Relaxed crystal structures

Zn2GeO4 (Imma), relaxed in r2SCAN:
{"group": "Imma", "cell": {"a": 5.855, "b": 5.88, "c": 8.483}, "sites": [["Ge", "4a", 0, 0, 0], ["Zn", "4d", 0.25, 0.25, 0.75], ["Zn", "4e", 0, 0.25, 0.3588], ["O", "8h", 0, 0.9881, 0.2185], ["O", "8i", 0.2214, 0.25, 0.0011]]}

Zn2GeO4 (I-42d), relaxed in PBEsol:
{"group": "I-42d", "cell": {"a": 7.125, "c": 6.632}, "sites": [["Zn", "8d", 0.1506, 0.25, 0.125], ["Ge", "4b", 0, 0, 0.5], ["O", "16e", 0.2906, 0.4855, 0.1425]]}
